Relaxed structures from a DFT study of Cu at the coincidence interface of Ru(0001) with TiN(001)

They can include metastable forms and reference structures, such as a clean host or a free molecule. Learned potentials proposed many of the starting structures, and made any amorphous part.

A periodic cell (CuN44Ru95Ti44), relaxed in r2SCAN with the first 38 atoms held:
184
Lattice="-2.7043 9.368 0 -10.8172 0 0 -0.429 -0.5017 21.4518" pbc="T T T"
Ti -2.168 0.465 18.149
N -4.201 0.799 18.135
Ti -6.295 1.341 18.107
N -8.354 1.766 18.148
Ti -3.885 2.95 18.144
N -5.932 3.42 18.097
Ti -7.97 3.885 18.119
Ti -5.561 5.494 18.135
N -7.658 6.037 18.132
Ti -9.691 6.379 18.146
N -5.207 7.596 18.126
Ti -7.274 8.098 18.121
N -9.36 8.602 18.129
N -10.891 -0.011 18.208
Ti -10.409 2.086 18.245
N -1.807 2.53 18.185
N -10.05 4.297 18.181
Ti -12.274 4.745 18.24
N -3.506 5.061 18.154
N -11.797 6.827 18.204
Ti -3.165 7.312 18.187
Ti -11.395 8.887 18.195
Ru -6.598 -0.209 20.249
Ru -7.976 2.171 20.239
Ru -5.228 7.061 20.241
Ru -3.906 0.036 20.282
Ru -2.406 2.287 20.295
Ru -9.383 4.516 20.277
Ru -3.836 4.66 20.254
Ru -7.951 6.779 20.281
Ru -1.024 -0.087 20.388
Ru -5.298 2.245 20.419
Ru -6.622 4.506 20.42
Ru -10.725 6.883 20.445
Ru -9.309 -0.116 20.604
Ru -13.286 6.917 20.571
Ru -10.657 2.24 20.667
Ru -11.979 4.565 20.661
Ru -4.797 1.176 0.988
Ru -2.085 1.177 1.027
Ru -6.16 3.499 1.037
Ru -3.444 3.531 1.04
Ru -7.501 5.834 1.025
Ru -4.798 5.893 1.009
Ru -8.838 8.176 0.997
Ru -6.152 8.232 0.953
Ru -7.472 1.172 1.07
Ru -8.827 3.532 1.122
Ru -10.182 5.879 1.148
Ru -3.464 8.205 1.062
Ru -10.22 1.184 1.206
Ru -11.592 3.516 1.201
Ru -2.122 5.864 1.152
Ru -11.557 8.216 1.191
Ru -6.138 0.396 3.168
Ru -3.446 0.398 3.17
Ru -0.767 0.39 3.236
Ru -7.499 2.735 3.198
Ru -4.793 2.738 3.181
Ru -2.123 2.723 3.216
Ru -8.848 5.087 3.197
Ru -6.139 5.09 3.18
Ru -3.469 5.076 3.193
Ru -10.204 7.432 3.231
Ru -7.49 7.43 3.159
Ru -4.811 7.429 3.189
Ru -8.853 0.411 3.258
Ru -10.209 2.752 3.265
Ru -11.567 5.096 3.262
Ru -12.932 7.432 3.261
Ru -7.513 1.185 5.339
Ru -4.783 1.186 5.299
Ru -6.147 3.524 5.294
Ru -7.507 5.866 5.3
Ru -4.779 5.886 5.335
Ru -8.858 8.21 5.297
Ru -6.132 8.225 5.316
Ru -10.228 1.188 5.392
Ru -2.085 1.184 5.388
Ru -11.577 3.527 5.378
Ru -8.871 3.53 5.356
Ru -3.427 3.542 5.369
Ru -10.221 5.878 5.364
Ru -2.107 5.879 5.38
Ru -11.575 8.223 5.394
Ru -3.459 8.217 5.392
Ru -7.491 7.427 7.337
Ru -6.15 0.4 7.365
Ru -7.534 2.747 7.405
Ru -4.771 2.758 7.402
Ru -8.872 5.091 7.407
Ru -6.137 5.112 7.357
Ru -8.879 0.443 7.548
Ru -3.44 0.407 7.503
Ru -2.094 2.722 7.549
Ru -10.206 2.786 7.55
Ru -11.551 5.124 7.521
Ru -3.46 5.089 7.521
Ru -10.232 7.443 7.488
Ru -0.742 0.389 7.6
Ru -12.919 7.444 7.563
Ru -4.828 7.427 7.557
Ru -6.154 3.538 9.344
Cu -7.518 5.878 9.341
Ru -4.868 1.233 9.438
Ru -8.826 8.242 9.396
Ru -7.412 1.207 9.547
Ru -11.506 3.625 9.593
Ru -2.024 5.88 9.587
Ru -6.297 8.19 9.625
Ru -10.179 1.361 9.739
Ru -8.757 3.592 9.71
Ru -4.958 5.817 9.724
Ru -10.179 5.963 9.746
Ru -3.436 8.065 9.725
Ru -2.107 1.037 9.759
Ru -3.474 3.45 9.755
Ru -11.544 8.332 9.765
Ti -4.143 0.786 11.812
N -6.321 1.274 11.799
Ti -8.428 1.74 11.849
N -3.796 3.038 11.848
Ti -5.842 3.358 11.773
N -8.06 3.817 11.81
Ti -3.427 5.155 11.85
N -5.511 5.562 11.822
Ti -7.669 5.967 11.811
N -9.757 6.337 11.843
N -7.231 8.101 11.775
Ti -9.436 8.578 11.805
Ti -10.853 0.003 11.878
N -2.103 0.506 11.875
N -10.463 2.069 11.868
Ti -1.742 2.607 11.867
Ti -10.144 4.237 11.88
N -12.184 4.678 11.904
Ti -11.821 6.758 11.889
N -3.105 7.301 11.86
Ti -5.144 7.636 11.855
N -11.469 8.871 11.87
N -4.207 0.857 13.912
Ti -6.297 1.292 13.924
N -8.384 1.705 13.942
Ti -3.826 2.989 13.939
N -5.929 3.412 13.892
Ti -8.011 3.85 13.913
Ti -5.549 5.515 13.916
N -7.644 5.962 13.88
Ti -9.736 6.385 13.938
N -5.188 7.672 13.941
Ti -7.281 8.082 13.908
N -9.363 8.514 13.913
N -10.841 0.005 13.967
Ti -2.115 0.46 13.96
Ti -10.477 2.102 13.98
N -1.74 2.564 13.969
N -10.103 4.254 13.968
Ti -12.197 4.689 13.992
N -3.461 5.123 13.954
N -11.826 6.811 13.968
Ti -3.097 7.276 13.979
Ti -11.46 8.914 13.963
Ti -4.205 0.823 16.019
N -6.296 1.29 16.03
N -3.84 2.978 16.046
Ti -5.925 3.407 16.007
N -8.016 3.848 16.032
N -5.561 5.537 16.032
Ti -7.647 6 15.999
Ti -5.189 7.643 16.041
N -7.282 8.098 16.027
Ti -9.368 8.562 16.031
Ti -10.841 0.019 16.078
N -2.117 0.429 16.062
Ti -8.387 1.724 16.052
N -10.477 2.138 16.104
Ti -1.744 2.585 16.093
Ti -10.111 4.244 16.089
N -12.19 4.687 16.111
Ti -3.474 5.113 16.063
N -9.738 6.399 16.054
Ti -11.823 6.803 16.077
N -3.096 7.242 16.087
N -11.462 8.953 16.082

A periodic cell (CuN44Ru95Ti44), relaxed in r2SCAN with the first 38 atoms held:
184
Lattice="-2.7043 9.368 0 -10.8172 0 0 -0.429 -0.5017 21.4518" pbc="T T T"
Ti -2.168 0.465 18.149
N -4.201 0.799 18.135
Ti -6.295 1.341 18.107
N -8.354 1.766 18.148
Ti -3.885 2.95 18.144
N -5.932 3.42 18.097
Ti -7.97 3.885 18.119
Ti -5.561 5.494 18.135
N -7.658 6.037 18.132
Ti -9.691 6.379 18.146
N -5.207 7.596 18.126
Ti -7.274 8.098 18.121
N -9.36 8.602 18.129
N -10.891 -0.011 18.208
Ti -10.409 2.086 18.245
N -1.807 2.53 18.185
N -10.05 4.297 18.181
Ti -12.274 4.745 18.24
N -3.506 5.061 18.154
N -11.797 6.827 18.204
Ti -3.165 7.312 18.187
Ti -11.395 8.887 18.195
Ru -6.598 -0.209 20.249
Ru -7.976 2.171 20.239
Ru -5.228 7.061 20.241
Ru -3.906 0.036 20.282
Ru -2.406 2.287 20.295
Ru -9.383 4.516 20.277
Ru -3.836 4.66 20.254
Ru -7.951 6.779 20.281
Ru -1.024 -0.087 20.388
Ru -5.298 2.245 20.419
Ru -6.622 4.506 20.42
Ru -10.725 6.883 20.445
Ru -9.309 -0.116 20.604
Ru -13.286 6.917 20.571
Ru -10.657 2.24 20.667
Ru -11.979 4.565 20.661
Ru -4.787 1.17 0.983
Ru -2.076 1.171 1.024
Ru -3.432 3.525 1.035
Ru -7.495 5.828 1.011
Ru -4.787 5.886 1.007
Ru -8.83 8.17 1.002
Ru -6.145 8.226 0.955
Ru -7.46 1.162 1.065
Ru -8.818 3.526 1.12
Ru -6.148 3.498 1.053
Ru -3.453 8.199 1.062
Ru -10.21 1.18 1.206
Ru -11.58 3.511 1.204
Ru -10.171 5.869 1.152
Ru -2.114 5.857 1.156
Ru -11.548 8.211 1.188
Ru -6.121 0.382 3.176
Ru -3.427 0.383 3.169
Ru -0.748 0.376 3.235
Ru -7.48 2.723 3.185
Ru -4.774 2.726 3.179
Ru -2.102 2.71 3.213
Ru -8.833 5.073 3.211
Ru -6.12 5.075 3.179
Ru -3.449 5.064 3.207
Ru -10.184 7.422 3.223
Ru -7.472 7.419 3.161
Ru -4.793 7.416 3.174
Ru -8.836 0.398 3.257
Ru -10.189 2.74 3.269
Ru -11.547 5.084 3.265
Ru -12.912 7.418 3.261
Ru -7.488 1.164 5.339
Ru -4.755 1.163 5.294
Ru -6.124 3.501 5.305
Ru -7.479 5.846 5.286
Ru -4.752 5.872 5.338
Ru -8.835 8.191 5.304
Ru -6.104 8.208 5.32
Ru -10.197 1.167 5.395
Ru -2.056 1.168 5.387
Ru -11.55 3.511 5.379
Ru -8.839 3.51 5.356
Ru -3.4 3.519 5.352
Ru -10.187 5.862 5.376
Ru -2.083 5.856 5.385
Ru -11.552 8.205 5.389
Ru -3.423 8.196 5.391
Ru -6.088 5.063 7.347
Ru -7.459 7.407 7.343
Ru -6.124 0.382 7.372
Ru -7.483 2.718 7.395
Ru -4.747 2.731 7.376
Ru -8.843 5.057 7.443
Ru -3.394 0.388 7.486
Ru -2.066 2.708 7.548
Ru -10.169 2.761 7.539
Ru -11.517 5.089 7.516
Ru -3.434 5.051 7.542
Ru -10.211 7.428 7.489
Ru -4.781 7.407 7.534
Ru -8.833 0.424 7.564
Ru -0.703 0.354 7.596
Ru -12.882 7.412 7.578
Cu -6.109 3.51 9.342
Ru -7.438 5.863 9.339
Ru -4.8 1.164 9.42
Ru -8.785 8.181 9.406
Ru -7.374 1.197 9.589
Ru -11.456 3.577 9.584
Ru -1.998 5.81 9.604
Ru -6.263 8.208 9.599
Ru -10.128 1.315 9.713
Ru -3.467 3.424 9.737
Ru -8.72 3.595 9.735
Ru -4.883 5.783 9.693
Ru -3.396 8.017 9.742
Ru -11.496 8.325 9.749
Ru -2.05 1.024 9.762
Ru -10.128 5.929 9.773
Ti -4.154 0.815 11.814
N -6.349 1.303 11.785
N -3.83 3.054 11.837
Ti -5.93 3.402 11.81
N -8.078 3.825 11.825
N -5.528 5.574 11.808
Ti -7.733 6.045 11.763
Ti -5.158 7.638 11.846
N -7.254 8.134 11.794
Ti -9.446 8.608 11.805
Ti -10.872 0.023 11.872
N -2.114 0.522 11.87
Ti -8.448 1.737 11.858
N -10.481 2.085 11.868
Ti -1.761 2.629 11.855
Ti -10.158 4.231 11.88
N -12.217 4.711 11.888
Ti -3.449 5.147 11.86
N -9.787 6.354 11.857
Ti -11.849 6.784 11.899
N -3.124 7.317 11.867
N -11.482 8.884 11.872
N -4.223 0.874 13.908
Ti -6.31 1.309 13.914
N -8.4 1.715 13.947
Ti -3.844 2.995 13.926
N -5.943 3.425 13.874
Ti -8.037 3.874 13.92
Ti -5.573 5.535 13.907
N -7.658 5.977 13.897
Ti -9.749 6.393 13.947
N -5.202 7.683 13.936
Ti -7.293 8.099 13.923
N -9.378 8.531 13.916
N -10.853 0.015 13.967
Ti -2.126 0.471 13.954
Ti -10.493 2.112 13.981
N -1.757 2.577 13.965
N -10.122 4.266 13.97
Ti -12.207 4.706 13.989
N -3.479 5.133 13.954
N -11.841 6.823 13.969
Ti -3.113 7.289 13.98
Ti -11.474 8.921 13.969
Ti -4.212 0.829 16.017
N -6.302 1.296 16.028
N -3.846 2.983 16.043
Ti -5.932 3.418 15.992
N -8.024 3.855 16.033
N -5.569 5.544 16.031
Ti -7.653 6.01 16.016
Ti -5.195 7.644 16.041
N -7.288 8.104 16.031
Ti -9.374 8.569 16.033
Ti -10.851 0.028 16.078
N -2.124 0.434 16.06
Ti -8.394 1.725 16.053
N -10.485 2.144 16.104
Ti -1.752 2.592 16.092
Ti -10.119 4.246 16.091
N -12.198 4.693 16.11
Ti -3.481 5.115 16.059
N -9.743 6.405 16.056
Ti -11.831 6.81 16.075
N -3.103 7.248 16.087
N -11.469 8.959 16.085

A periodic cell (CuN44Ru95Ti44), relaxed in r2SCAN with the first 38 atoms held:
184
Lattice="-2.7043 9.368 0 -10.8172 0 0 -0.429 -0.5017 21.4518" pbc="T T T"
Ti -2.168 0.465 18.149
N -4.201 0.799 18.135
Ti -6.295 1.341 18.107
N -8.354 1.766 18.148
Ti -3.885 2.95 18.144
N -5.932 3.42 18.097
Ti -7.97 3.885 18.119
Ti -5.561 5.494 18.135
N -7.658 6.037 18.132
Ti -9.691 6.379 18.146
N -5.207 7.596 18.126
Ti -7.274 8.098 18.121
N -9.36 8.602 18.129
N -10.891 -0.011 18.208
Ti -10.409 2.086 18.245
N -1.807 2.53 18.185
N -10.05 4.297 18.181
Ti -12.274 4.745 18.24
N -3.506 5.061 18.154
N -11.797 6.827 18.204
Ti -3.165 7.312 18.187
Ti -11.395 8.887 18.195
Ru -6.598 -0.209 20.249
Ru -7.976 2.171 20.239
Ru -5.228 7.061 20.241
Ru -3.906 0.036 20.282
Ru -2.406 2.287 20.295
Ru -9.383 4.516 20.277
Ru -3.836 4.66 20.254
Ru -7.951 6.779 20.281
Ru -1.024 -0.087 20.388
Ru -5.298 2.245 20.419
Ru -6.622 4.506 20.42
Ru -10.725 6.883 20.445
Ru -9.309 -0.116 20.604
Ru -13.286 6.917 20.571
Ru -10.657 2.24 20.667
Ru -11.979 4.565 20.661
Ru -4.781 1.172 0.998
Ru -2.068 1.17 1.02
Ru -6.147 3.493 1.04
Ru -3.425 3.522 1.028
Ru -7.488 5.828 1.018
Ru -4.782 5.883 1.009
Ru -8.823 8.166 0.995
Ru -6.14 8.222 0.951
Ru -7.456 1.16 1.068
Ru -8.811 3.52 1.123
Ru -10.166 5.868 1.15
Ru -3.448 8.198 1.059
Ru -10.202 1.177 1.208
Ru -11.576 3.508 1.206
Ru -2.104 5.856 1.156
Ru -11.541 8.208 1.187
Ru -6.11 0.376 3.165
Ru -3.415 0.379 3.163
Ru -0.732 0.37 3.232
Ru -7.469 2.716 3.195
Ru -4.761 2.72 3.18
Ru -2.09 2.705 3.225
Ru -8.82 5.07 3.202
Ru -6.108 5.073 3.177
Ru -3.439 5.059 3.189
Ru -10.174 7.418 3.225
Ru -7.461 7.414 3.17
Ru -4.778 7.409 3.173
Ru -8.822 0.391 3.26
Ru -10.177 2.735 3.27
Ru -11.533 5.079 3.266
Ru -12.897 7.413 3.261
Ru -7.467 1.155 5.34
Ru -4.741 1.154 5.305
Ru -6.111 3.491 5.287
Ru -7.467 5.842 5.29
Ru -4.727 5.866 5.34
Ru -8.82 8.182 5.304
Ru -6.086 8.191 5.306
Ru -10.176 1.158 5.397
Ru -2.031 1.163 5.369
Ru -11.535 3.5 5.38
Ru -8.816 3.499 5.362
Ru -3.385 3.519 5.352
Ru -2.059 5.85 5.384
Ru -10.175 5.861 5.376
Ru -11.528 8.194 5.401
Ru -3.402 8.19 5.389
Ru -6.073 5.071 7.333
Ru -6.094 0.371 7.375
Ru -3.374 0.369 7.413
Ru -7.474 2.694 7.426
Ru -4.713 2.712 7.377
Ru -8.836 5.052 7.433
Ru -7.439 7.401 7.352
Ru -10.145 2.743 7.532
Ru -3.407 5.049 7.523
Ru -11.497 5.073 7.521
Ru -10.174 7.427 7.522
Ru -4.745 7.406 7.529
Ru -0.679 0.35 7.594
Ru -8.807 0.409 7.568
Ru -2.054 2.685 7.551
Ru -12.855 7.389 7.59
Ru -6.084 3.536 9.332
Ru -7.421 5.814 9.332
Cu -4.719 1.163 9.38
Ru -8.739 8.204 9.448
Ru -7.293 1.211 9.646
Ru -11.449 3.539 9.573
Ru -1.974 5.77 9.624
Ru -6.194 8.163 9.561
Ru -2.033 1.03 9.747
Ru -10.1 1.285 9.7
Ru -3.445 3.407 9.74
Ru -4.884 5.818 9.707
Ru -3.353 8.019 9.744
Ru -8.692 3.56 9.755
Ru -10.089 5.931 9.753
Ru -11.461 8.298 9.754
Ti -4.207 0.826 11.834
N -6.372 1.297 11.812
N -3.845 3.042 11.836
Ti -5.911 3.385 11.757
N -8.099 3.822 11.83
N -5.533 5.596 11.815
Ti -7.746 6.068 11.754
N -7.29 8.147 11.78
Ti -9.462 8.597 11.824
Ti -10.894 0.04 11.872
N -2.142 0.528 11.863
Ti -8.468 1.726 11.865
N -10.501 2.096 11.869
Ti -1.775 2.625 11.866
Ti -10.179 4.232 11.888
N -12.231 4.721 11.875
Ti -3.461 5.156 11.852
N -9.797 6.353 11.857
Ti -11.86 6.795 11.896
N -3.138 7.33 11.872
Ti -5.173 7.663 11.851
N -11.499 8.887 11.878
N -4.233 0.875 13.895
Ti -6.336 1.317 13.936
Ti -3.858 3.004 13.931
N -5.956 3.431 13.891
Ti -8.034 3.873 13.907
Ti -5.585 5.534 13.906
N -7.668 5.979 13.895
N -5.215 7.692 13.934
Ti -7.303 8.106 13.919
N -9.391 8.532 13.926
N -10.867 0.021 13.969
Ti -2.14 0.473 13.951
N -8.415 1.718 13.951
Ti -10.498 2.122 13.986
N -1.769 2.581 13.967
N -10.131 4.268 13.969
Ti -12.222 4.714 13.984
N -3.49 5.136 13.95
Ti -9.757 6.386 13.952
N -11.85 6.825 13.969
Ti -3.125 7.294 13.979
Ti -11.489 8.92 13.971
Ti -4.218 0.832 16.003
N -6.308 1.299 16.034
N -3.852 2.987 16.044
Ti -5.938 3.424 16.009
N -8.028 3.857 16.031
N -5.574 5.545 16.03
Ti -7.656 6.012 16.016
Ti -5.2 7.646 16.04
N -7.293 8.105 16.032
Ti -9.38 8.564 16.036
Ti -10.858 0.03 16.08
N -2.129 0.435 16.06
Ti -8.397 1.726 16.054
N -10.491 2.146 16.107
Ti -1.758 2.592 16.089
Ti -10.125 4.25 16.09
N -12.204 4.694 16.107
Ti -3.485 5.116 16.06
N -9.749 6.406 16.058
Ti -11.837 6.812 16.075
N -3.108 7.249 16.088
N -11.475 8.96 16.086

A periodic cell (CuN44Ru95Ti44), relaxed in r2SCAN with the first 38 atoms held:
184
Lattice="-2.7043 9.368 0 -10.8172 0 0 -0.429 -0.5017 21.4518" pbc="T T T"
Ti -2.168 0.465 18.149
N -4.201 0.799 18.135
Ti -6.295 1.341 18.107
N -8.354 1.766 18.148
Ti -3.885 2.95 18.144
N -5.932 3.42 18.097
Ti -7.97 3.885 18.119
Ti -5.561 5.494 18.135
N -7.658 6.037 18.132
Ti -9.691 6.379 18.146
N -5.207 7.596 18.126
Ti -7.274 8.098 18.121
N -9.36 8.602 18.129
N -10.891 -0.011 18.208
Ti -10.409 2.086 18.245
N -1.807 2.53 18.185
N -10.05 4.297 18.181
Ti -12.274 4.745 18.24
N -3.506 5.061 18.154
N -11.797 6.827 18.204
Ti -3.165 7.312 18.187
Ti -11.395 8.887 18.195
Ru -6.598 -0.209 20.249
Ru -7.976 2.171 20.239
Ru -5.228 7.061 20.241
Ru -3.906 0.036 20.282
Ru -2.406 2.287 20.295
Ru -9.383 4.516 20.277
Ru -3.836 4.66 20.254
Ru -7.951 6.779 20.281
Ru -1.024 -0.087 20.388
Ru -5.298 2.245 20.419
Ru -6.622 4.506 20.42
Ru -10.725 6.883 20.445
Ru -9.309 -0.116 20.604
Ru -13.286 6.917 20.571
Ru -10.657 2.24 20.667
Ru -11.979 4.565 20.661
Ru -4.801 1.179 0.988
Ru -2.093 1.178 1.029
Ru -6.167 3.503 1.04
Ru -3.452 3.533 1.042
Ru -7.509 5.835 1.009
Ru -4.805 5.894 1.014
Ru -8.846 8.179 1.012
Ru -6.162 8.234 0.953
Ru -7.476 1.175 1.065
Ru -8.837 3.538 1.127
Ru -10.187 5.879 1.149
Ru -2.131 5.864 1.148
Ru -3.47 8.21 1.06
Ru -10.228 1.186 1.208
Ru -11.6 3.516 1.201
Ru -11.567 8.221 1.186
Ru -6.148 0.399 3.165
Ru -3.46 0.403 3.186
Ru -0.782 0.397 3.243
Ru -7.511 2.743 3.19
Ru -4.806 2.744 3.183
Ru -2.137 2.729 3.217
Ru -8.863 5.09 3.211
Ru -6.151 5.094 3.183
Ru -3.485 5.082 3.196
Ru -10.214 7.439 3.212
Ru -7.501 7.436 3.166
Ru -4.827 7.436 3.17
Ru -8.872 0.416 3.264
Ru -10.222 2.758 3.268
Ru -11.582 5.098 3.257
Ru -12.95 7.437 3.254
Ru -7.532 1.197 5.324
Ru -4.803 1.195 5.301
Ru -6.164 3.53 5.299
Ru -7.525 5.876 5.289
Ru -8.881 8.214 5.305
Ru -6.153 8.231 5.322
Ru -10.247 1.196 5.399
Ru -2.119 1.192 5.395
Ru -11.601 3.534 5.378
Ru -8.888 3.54 5.361
Ru -3.45 3.543 5.372
Ru -10.244 5.882 5.357
Ru -4.794 5.905 5.352
Ru -2.127 5.883 5.373
Ru -11.605 8.229 5.374
Ru -3.476 8.228 5.393
Ru -6.181 0.409 7.335
Ru -7.549 2.751 7.4
Ru -4.802 2.758 7.436
Ru -8.922 5.102 7.429
Ru -6.145 5.118 7.352
Ru -10.263 7.454 7.42
Ru -7.527 7.458 7.357
Ru -8.901 0.448 7.547
Ru -3.489 0.409 7.545
Ru -11.579 5.126 7.52
Ru -3.476 5.093 7.521
Ru -4.846 7.455 7.535
Ru -0.779 0.401 7.603
Ru -2.122 2.734 7.563
Ru -10.244 2.798 7.552
Ru -12.937 7.463 7.561
Ru -6.207 3.598 9.35
Ru -7.508 5.874 9.331
Cu -8.93 8.235 9.361
Ru -4.938 1.201 9.498
Ru -7.467 1.251 9.518
Ru -11.539 3.662 9.628
Ru -2.047 5.909 9.576
Ru -10.234 1.349 9.737
Ru -3.526 3.446 9.739
Ru -8.763 3.591 9.714
Ru -4.928 5.84 9.725
Ru -3.427 8.121 9.709
Ru -6.426 8.205 9.703
Ru -11.583 8.34 9.742
Ru -2.144 1.037 9.771
Ru -10.175 5.954 9.752
Ti -4.124 0.787 11.832
N -6.282 1.259 11.753
Ti -8.414 1.715 11.843
Ti -5.829 3.33 11.766
N -8.054 3.796 11.816
N -5.483 5.567 11.822
Ti -7.652 6 11.765
N -9.736 6.346 11.841
Ti -5.117 7.647 11.85
N -7.21 8.093 11.81
Ti -9.38 8.544 11.824
Ti -10.818 -0.013 11.887
N -2.08 0.497 11.878
N -10.448 2.056 11.868
Ti -1.736 2.591 11.863
N -3.783 3.039 11.85
Ti -10.126 4.234 11.877
N -12.167 4.663 11.881
Ti -3.409 5.153 11.858
Ti -11.807 6.761 11.892
N -3.081 7.292 11.864
N -11.439 8.862 11.865
N -4.193 0.855 13.92
Ti -6.285 1.284 13.914
N -8.367 1.696 13.935
Ti -3.816 2.991 13.941
N -5.917 3.407 13.888
Ti -7.996 3.849 13.908
Ti -5.543 5.512 13.91
N -7.629 5.955 13.897
Ti -9.717 6.376 13.941
N -5.17 7.668 13.942
Ti -7.253 8.071 13.929
N -9.349 8.511 13.899
N -10.824 -0.001 13.971
Ti -2.099 0.458 13.96
Ti -10.461 2.1 13.977
N -1.728 2.56 13.968
N -10.091 4.25 13.965
Ti -12.182 4.679 13.984
N -3.448 5.118 13.954
N -11.81 6.806 13.966
Ti -3.086 7.269 13.983
Ti -11.442 8.908 13.96
Ti -4.199 0.825 16.019
N -6.29 1.289 16.027
Ti -8.381 1.723 16.049
N -3.834 2.976 16.046
Ti -5.918 3.404 16.006
N -8.009 3.846 16.03
N -5.555 5.535 16.032
Ti -7.64 5.993 16.014
Ti -5.184 7.641 16.043
N -7.273 8.094 16.033
Ti -9.361 8.559 16.017
Ti -10.831 0.016 16.079
N -2.109 0.427 16.063
N -10.47 2.136 16.102
Ti -1.736 2.583 16.093
Ti -10.105 4.243 16.089
N -12.183 4.685 16.108
Ti -3.467 5.11 16.061
N -9.731 6.395 16.056
Ti -11.815 6.799 16.072
N -3.088 7.239 16.09
N -11.456 8.951 16.081

A periodic cell (CuN44Ru95Ti44), relaxed in r2SCAN with the first 38 atoms held:
184
Lattice="-2.7043 9.368 0 -10.8172 0 0 -0.429 -0.5017 21.4518" pbc="T T T"
Ti -2.168 0.465 18.149
N -4.201 0.799 18.135
Ti -6.295 1.341 18.107
N -8.354 1.766 18.148
Ti -3.885 2.95 18.144
N -5.932 3.42 18.097
Ti -7.97 3.885 18.119
Ti -5.561 5.494 18.135
N -7.658 6.037 18.132
Ti -9.691 6.379 18.146
N -5.207 7.596 18.126
Ti -7.274 8.098 18.121
N -9.36 8.602 18.129
N -10.891 -0.011 18.208
Ti -10.409 2.086 18.245
N -1.807 2.53 18.185
N -10.05 4.297 18.181
Ti -12.274 4.745 18.24
N -3.506 5.061 18.154
N -11.797 6.827 18.204
Ti -3.165 7.312 18.187
Ti -11.395 8.887 18.195
Ru -6.598 -0.209 20.249
Ru -7.976 2.171 20.239
Ru -5.228 7.061 20.241
Ru -3.906 0.036 20.282
Ru -2.406 2.287 20.295
Ru -9.383 4.516 20.277
Ru -3.836 4.66 20.254
Ru -7.951 6.779 20.281
Ru -1.024 -0.087 20.388
Ru -5.298 2.245 20.419
Ru -6.622 4.506 20.42
Ru -10.725 6.883 20.445
Ru -9.309 -0.116 20.604
Ru -13.286 6.917 20.571
Ru -10.657 2.24 20.667
Ru -11.979 4.565 20.661
Ru -4.794 1.176 0.988
Ru -2.084 1.178 1.026
Ru -6.158 3.5 1.04
Ru -3.442 3.532 1.036
Ru -7.5 5.834 1.013
Ru -4.796 5.893 1.004
Ru -8.837 8.175 1.002
Ru -6.151 8.231 0.956
Ru -7.469 1.17 1.067
Ru -8.827 3.532 1.121
Ru -10.179 5.877 1.145
Ru -3.463 8.206 1.058
Ru -10.22 1.185 1.202
Ru -11.591 3.515 1.199
Ru -2.119 5.863 1.157
Ru -11.555 8.218 1.184
Ru -6.134 0.393 3.165
Ru -3.442 0.398 3.172
Ru -0.767 0.392 3.231
Ru -7.494 2.736 3.184
Ru -4.79 2.738 3.179
Ru -2.119 2.724 3.22
Ru -8.843 5.086 3.196
Ru -6.135 5.088 3.177
Ru -3.468 5.077 3.195
Ru -12.932 7.432 3.25
Ru -10.199 7.435 3.223
Ru -7.485 7.43 3.162
Ru -4.808 7.429 3.18
Ru -8.851 0.412 3.251
Ru -10.206 2.752 3.262
Ru -11.564 5.094 3.257
Ru -7.51 1.179 5.329
Ru -4.778 1.184 5.298
Ru -6.147 3.521 5.293
Ru -7.504 5.86 5.289
Ru -4.778 5.889 5.342
Ru -8.861 8.202 5.304
Ru -6.122 8.224 5.324
Ru -10.226 1.185 5.388
Ru -2.081 1.186 5.389
Ru -11.575 3.524 5.373
Ru -8.868 3.528 5.353
Ru -3.428 3.536 5.362
Ru -10.21 5.88 5.353
Ru -2.104 5.879 5.383
Ru -11.566 8.225 5.369
Ru -3.451 8.22 5.391
Ru -7.486 7.432 7.346
Ru -6.151 0.4 7.358
Ru -7.533 2.73 7.395
Ru -4.775 2.745 7.407
Ru -8.889 5.082 7.434
Ru -6.128 5.095 7.362
Ru -3.429 0.404 7.501
Ru -10.214 2.781 7.541
Ru -11.56 5.121 7.479
Ru -3.452 5.082 7.504
Ru -12.912 7.441 7.507
Ru -10.25 7.442 7.49
Ru -4.8 7.429 7.544
Ru -8.88 0.437 7.556
Ru -0.738 0.377 7.605
Ru -2.099 2.725 7.553
Ru -6.169 3.531 9.341
Ru -7.497 5.878 9.334
Ru -4.856 1.197 9.441
Ru -8.83 8.234 9.387
Ru -7.428 1.203 9.546
Cu -2.073 5.832 9.534
Ru -11.524 3.634 9.581
Ru -6.292 8.189 9.628
Ru -10.19 1.361 9.735
Ru -3.504 3.416 9.742
Ru -8.778 3.604 9.715
Ru -4.952 5.803 9.706
Ru -10.12 5.948 9.736
Ru -3.391 7.998 9.748
Ru -2.074 1.016 9.773
Ru -11.505 8.349 9.756
Ti -4.14 0.795 11.822
N -6.32 1.281 11.804
N -3.795 3.046 11.846
Ti -5.833 3.388 11.768
N -8.077 3.815 11.819
N -5.499 5.572 11.822
Ti -7.711 6.015 11.773
N -9.771 6.344 11.843
N -7.225 8.119 11.797
Ti -9.441 8.584 11.802
Ti -10.846 0.003 11.869
N -2.096 0.511 11.877
Ti -8.426 1.749 11.854
N -10.462 2.069 11.87
Ti -1.747 2.621 11.857
Ti -10.162 4.244 11.879
N -12.194 4.691 11.936
Ti -3.402 5.159 11.864
Ti -11.854 6.749 11.895
N -3.096 7.29 11.865
Ti -5.134 7.63 11.855
N -11.471 8.873 11.867
N -4.207 0.864 13.914
Ti -6.298 1.303 13.919
N -8.384 1.709 13.942
Ti -3.828 2.99 13.94
N -5.93 3.418 13.891
Ti -8.012 3.865 13.913
Ti -5.558 5.521 13.915
N -7.645 5.968 13.899
Ti -9.735 6.391 13.946
N -5.185 7.675 13.94
Ti -7.28 8.086 13.92
N -9.364 8.521 13.915
N -10.839 0.006 13.964
Ti -2.111 0.466 13.956
Ti -10.476 2.099 13.979
N -1.741 2.566 13.969
N -10.105 4.257 13.97
Ti -12.189 4.685 14.007
N -3.466 5.124 13.955
N -11.824 6.815 13.964
Ti -3.096 7.284 13.984
Ti -11.457 8.915 13.957
Ti -4.205 0.825 16.018
N -6.296 1.293 16.03
N -3.84 2.98 16.047
Ti -5.926 3.412 16.008
N -8.016 3.851 16.032
N -5.562 5.539 16.034
Ti -7.646 6.002 16.013
Ti -5.188 7.643 16.042
N -7.281 8.099 16.031
Ti -9.367 8.564 16.033
Ti -10.841 0.02 16.079
N -2.116 0.43 16.061
Ti -8.387 1.727 16.052
N -10.477 2.139 16.105
Ti -1.742 2.586 16.095
Ti -10.112 4.243 16.093
N -12.19 4.689 16.121
Ti -3.472 5.115 16.058
N -9.737 6.401 16.057
Ti -11.824 6.802 16.07
N -3.096 7.244 16.089
N -11.462 8.955 16.081
